Relaxed structures: Pnma LaBO3(100) on P63/mmc WSe2(0001)

2 cells of LaBO3(100) on 9 of WSe2(0001), with [011] along [11-20]; the film is strained by +4.1% and −3.1% in the plane and −1.3% along its normal. The learned potential PET-MAD placed the film on the substrate, for up to three pairs of terminations. DFT then relaxed up to 6 Å on each side of the interface, with the rest of the substrate held and the rest of the film rigid, and the same atoms of each slab alone.

The interface (28 B, 28 La, 84 O, 72 Se and 36 W atoms), relaxed in r2SCAN+rVV10:
248
Lattice="9.8979 0 0 -4.949 8.5719 0 0 0 60.48" pbc="T T F"
Se 1.656 0.946 7.917
Se 4.955 0.946 7.917
Se 8.255 0.946 7.917
Se 0.006 3.803 7.917
Se 3.306 3.803 7.917
Se 6.605 3.803 7.917
Se -1.643 6.66 7.917
Se 1.656 6.66 7.917
Se 4.955 6.66 7.917
W 0.004 1.898 9.58
W 3.303 1.898 9.58
W 6.602 1.898 9.58
W -1.646 4.755 9.58
W 1.653 4.755 9.58
W 4.953 4.755 9.58
W -3.296 7.613 9.58
W 0.004 7.613 9.58
W 3.303 7.613 9.58
Se 1.654 0.945 11.241
Se 4.953 0.945 11.241
Se 8.252 0.945 11.241
Se 0.004 3.802 11.241
Se 3.303 3.802 11.241
Se 6.603 3.802 11.241
Se -1.646 6.66 11.241
Se 1.653 6.66 11.241
Se 4.953 6.66 11.241
Se 0 1.905 14.557
Se 3.299 1.905 14.557
Se 6.599 1.905 14.557
Se -1.65 4.762 14.557
Se 1.65 4.762 14.557
Se 4.949 4.762 14.557
Se -3.299 7.619 14.557
Se 0 7.619 14.557
Se 3.299 7.619 14.557
W 1.65 0.952 16.223
W 4.949 0.952 16.223
W 8.248 0.952 16.223
W 0 3.81 16.223
W 3.299 3.81 16.223
W 6.599 3.81 16.223
W -1.65 6.667 16.223
W 1.65 6.667 16.223
W 4.949 6.667 16.223
Se 0 1.905 17.889
Se 3.299 1.905 17.889
Se 6.599 1.905 17.889
Se -1.65 4.762 17.889
Se 1.65 4.762 17.889
Se 4.949 4.762 17.889
Se -3.299 7.619 17.889
Se 0 7.619 17.889
Se 3.299 7.619 17.889
Se 1.65 0.952 21.098
Se 4.949 0.952 21.098
Se 8.248 0.952 21.098
Se 0 3.81 21.098
Se 3.299 3.81 21.098
Se 6.599 3.81 21.098
Se -1.65 6.667 21.098
Se 1.65 6.667 21.098
Se 4.949 6.667 21.098
W 0 1.905 22.765
W 3.299 1.905 22.765
W 6.599 1.905 22.765
W -1.65 4.762 22.765
W 1.65 4.762 22.765
W 4.949 4.762 22.765
W -3.299 7.619 22.765
W 0 7.619 22.765
W 3.299 7.619 22.765
Se 1.65 0.952 24.431
Se 4.949 0.952 24.431
Se 8.248 0.952 24.431
Se 0 3.81 24.431
Se 3.299 3.81 24.431
Se 6.599 3.81 24.431
Se -1.65 6.667 24.431
Se 1.65 6.667 24.431
Se 4.949 6.667 24.431
Se 0.046 1.885 27.691
Se 3.349 1.878 27.693
Se 6.639 1.886 27.712
Se -1.607 4.742 27.693
Se 1.697 4.739 27.67
Se 5.006 4.742 27.689
Se -3.252 7.604 27.687
Se 0.038 7.61 27.684
Se 3.354 7.612 27.678
W 3.35 3.792 29.345
W 1.704 6.653 29.33
W 4.995 6.652 29.348
W 1.693 0.932 29.358
W 4.988 0.928 29.377
W 8.303 0.931 29.362
W 0.048 3.791 29.351
W 6.649 3.798 29.37
W -1.606 6.647 29.354
Se 0.05 1.893 31.033
Se 3.331 1.899 31.023
Se 6.652 1.885 31.032
Se -1.591 4.748 31.035
Se 1.703 4.755 30.974
Se 4.99 4.75 31.026
Se -3.257 7.597 31.027
Se 0.056 7.571 31.006
Se 3.342 7.594 31.025
O -1.435 8.296 33.733
B 4.699 0.406 33.791
O 0.997 3.975 33.836
B 2.181 4.662 33.797
O 4.729 1.773 33.912
O 3.384 4.008 33.869
O 2.214 6.034 33.88
O 0.949 8.318 33.92
La 2.328 1.882 34.543
La -0.153 6.178 34.549
La 4.542 6.025 34.637
La 7.036 1.752 34.673
O -2.782 6.023 35.349
B 9.604 0.365 35.421
O -0.312 1.724 35.38
O -1.606 3.97 35.384
O 5.918 3.975 35.417
B 7.123 4.665 35.419
O 3.455 8.239 35.419
O -4.071 8.251 35.355
B 4.684 0.393 36.529
B 2.213 4.681 36.526
O 3.503 1.071 36.566
O 5.885 1.088 36.627
O 2.222 3.319 36.579
O 1.036 5.363 36.575
O 3.417 5.377 36.598
O -0.262 7.601 36.572
La -0.281 3.23 37.347
La -2.764 7.513 37.348
La 4.658 3.239 37.46
La 2.185 7.524 37.46
B 9.644 0.388 38.337
O 0.94 1.069 38.276
O 8.459 1.067 38.301
O 7.154 3.307 38.307
B 7.17 4.674 38.336
O -1.536 5.359 38.275
O 5.983 5.352 38.298
O 4.678 7.592 38.306
B 4.618 0.356 39.346
B 2.144 4.642 39.346
O 4.584 1.719 39.378
O 0.974 3.92 39.415
O 3.354 4.014 39.383
O 2.109 6.005 39.378
O -1.5 8.206 39.415
O 0.88 8.3 39.383
La 2.191 1.801 40.307
La 7.139 1.804 40.272
La -0.284 6.087 40.307
La 4.665 6.09 40.272
B 9.565 0.358 41.233
O -0.366 1.722 41.198
O 5.922 3.92 41.168
O -1.597 4.016 41.195
B 7.091 4.644 41.233
O -2.84 6.008 41.198
O 3.447 8.206 41.168
O -4.071 8.302 41.195
B 4.7 0.391 42.211
O 2.261 3.313 42.242
B 2.225 4.677 42.211
O -0.213 7.599 42.242
O 3.489 1.017 42.255
O 5.868 1.116 42.273
O 1.014 5.303 42.255
O 3.393 5.402 42.273
La -0.296 3.232 43.138
La -2.771 7.518 43.138
La 4.651 3.231 43.17
La 2.176 7.517 43.17
O 0.919 1.118 44.034
O -1.555 5.404 44.034
B 9.649 0.393 44.098
O 8.437 1.018 44.052
O 7.213 3.315 44.071
B 7.175 4.678 44.098
O 5.963 5.303 44.052
O 4.739 7.601 44.071
B 4.618 0.356 45.076
O 4.584 1.719 45.108
O 0.974 3.92 45.145
O 3.354 4.014 45.113
B 2.144 4.642 45.076
O 2.109 6.005 45.108
O -1.5 8.206 45.145
O 0.88 8.3 45.113
La 2.191 1.801 46.036
La 7.139 1.804 46.002
La -0.284 6.087 46.036
La 4.665 6.09 46.002
O -0.366 1.722 46.928
O 5.922 3.92 46.898
O -1.597 4.016 46.925
O -2.84 6.008 46.928
O 3.447 8.206 46.898
O -4.071 8.302 46.925
B 9.565 0.358 46.963
B 7.091 4.644 46.963
B 4.697 0.389 47.96
O 3.509 1.064 47.995
O 5.889 1.072 48.021
O 2.206 3.307 47.994
B 2.223 4.675 47.96
O 1.035 5.349 47.995
O 3.414 5.358 48.021
O -0.269 7.593 47.994
La -0.287 3.24 48.835
La -2.761 7.527 48.835
La 4.669 3.238 48.975
La 2.195 7.524 48.975
O 0.941 1.085 49.677
O -1.534 5.371 49.677
B 9.635 0.387 49.793
O 8.461 1.072 49.755
O 7.171 3.312 49.755
B 7.161 4.673 49.793
O 5.986 5.357 49.755
O 4.697 7.598 49.755
O 0.992 3.959 50.831
O -1.482 8.245 50.831
B 4.664 0.384 50.86
O 4.621 1.741 50.923
O 3.366 3.997 50.939
B 2.189 4.67 50.86
O 2.146 6.027 50.923
O 0.892 8.283 50.939
La 2.076 1.746 51.589
La -0.399 6.031 51.589
La 7.337 1.912 51.8
La 4.863 6.198 51.8
O -0.203 1.772 52.448
O -1.486 4.042 52.43
O -2.678 6.058 52.448
O -3.961 8.328 52.43
B -0.22 0.401 52.581
O 6.025 3.995 52.589
B -2.695 4.687 52.581
O 3.551 8.28 52.589

The strained slab of Pnma LaBO3(100) alone (28 B, 28 La and 84 O atoms), relaxed in r2SCAN+rVV10:
140
Lattice="9.8979 0 0 -4.949 8.5719 0 0 0 32" pbc="T T F"
O 1.081 4.015 6.537
O -1.393 8.3 6.537
B 4.74 0.408 6.566
B 2.266 4.694 6.566
O 4.78 1.778 6.69
O 3.466 4.034 6.71
O 2.306 6.064 6.689
O 0.992 8.32 6.709
La 2.411 1.92 7.346
La -0.063 6.206 7.346
La 7.054 1.742 7.544
La 4.579 6.028 7.544
O -0.265 1.731 8.199
O -1.569 3.958 8.215
O -2.74 6.017 8.199
O -4.044 8.244 8.214
B 9.641 0.375 8.275
O 5.957 3.971 8.297
B 7.167 4.66 8.275
O 3.483 8.257 8.297
B 4.713 0.394 9.363
O 3.537 1.08 9.387
O 2.246 3.319 9.399
B 2.238 4.68 9.363
O 1.063 5.366 9.386
O -0.228 7.605 9.399
O 5.914 1.09 9.474
O 3.44 5.375 9.474
La -0.251 3.229 10.181
La -2.726 7.515 10.181
La 4.686 3.24 10.319
La 2.212 7.526 10.319
O 0.969 1.069 11.118
O 8.486 1.07 11.145
O -1.506 5.355 11.118
O 6.012 5.356 11.145
B 9.672 0.388 11.183
O 7.178 3.307 11.156
B 7.197 4.674 11.183
O 4.704 7.593 11.156
B 4.641 0.354 12.191
O 4.606 1.717 12.223
O 3.377 4.012 12.228
B 2.166 4.64 12.191
O 2.132 6.003 12.223
O 0.902 8.298 12.228
O 0.997 3.918 12.26
O -1.478 8.204 12.26
La 7.162 1.802 13.117
La 4.687 6.088 13.117
La 2.214 1.799 13.151
La -0.261 6.085 13.151
O -0.343 1.72 14.043
O 5.944 3.918 14.013
O -1.574 4.014 14.04
O -2.818 6.006 14.043
O 3.47 8.204 14.013
O -4.049 8.3 14.04
B 9.588 0.356 14.078
B 7.113 4.642 14.078
B 4.722 0.389 15.056
O 3.511 1.015 15.099
O 5.89 1.114 15.118
O 2.284 3.311 15.087
B 2.248 4.675 15.056
O 1.037 5.301 15.099
O 3.416 5.4 15.118
O -0.191 7.597 15.087
La -0.274 3.23 15.983
La 4.673 3.229 16.014
La -2.748 7.516 15.983
La 2.199 7.515 16.014
B -0.226 0.391 16.943
O 8.46 1.016 16.896
O 0.942 1.116 16.879
O 7.236 3.313 16.916
B -2.701 4.676 16.943
O 5.985 5.301 16.896
O -1.533 5.402 16.879
O 4.762 7.599 16.916
B 4.641 0.354 17.921
B 2.166 4.64 17.921
O 4.606 1.717 17.953
O 0.997 3.918 17.99
O 3.377 4.012 17.958
O 2.132 6.003 17.953
O -1.478 8.204 17.99
O 0.902 8.298 17.958
La 7.162 1.802 18.847
La 4.687 6.088 18.847
La 2.214 1.799 18.881
La -0.261 6.085 18.881
O 5.944 3.918 19.742
O 3.47 8.204 19.742
B 9.588 0.356 19.808
O -0.343 1.72 19.773
O -1.574 4.014 19.77
B 7.113 4.642 19.808
O -2.818 6.006 19.773
O -4.049 8.3 19.77
B 4.72 0.387 20.805
O 3.532 1.062 20.84
O 2.228 3.305 20.839
B 2.245 4.672 20.805
O 1.057 5.347 20.84
O -0.246 7.591 20.839
O 5.911 1.07 20.866
O 3.437 5.356 20.866
La -0.264 3.239 21.68
La -2.738 7.524 21.68
La 4.692 3.236 21.82
La 2.217 7.522 21.82
O 0.963 1.083 22.522
O -1.511 5.369 22.522
B 9.658 0.385 22.638
O 8.483 1.07 22.599
O 7.194 3.31 22.599
B 7.183 4.671 22.638
O 6.009 5.356 22.599
O 4.72 7.596 22.599
B 4.686 0.382 23.704
O 1.015 3.957 23.675
B 2.212 4.668 23.704
O -1.46 8.243 23.675
O 4.643 1.739 23.767
O 3.389 3.995 23.784
O 2.169 6.025 23.767
O 0.914 8.281 23.784
La 2.098 1.744 24.434
La -0.376 6.029 24.434
La 7.36 1.91 24.645
La 4.886 6.196 24.645
O -0.181 1.77 25.293
O -1.464 4.04 25.275
O -2.655 6.056 25.293
O -3.938 8.325 25.275
B -0.198 0.399 25.426
O 6.048 3.993 25.434
B -2.672 4.685 25.426
O 3.573 8.278 25.434
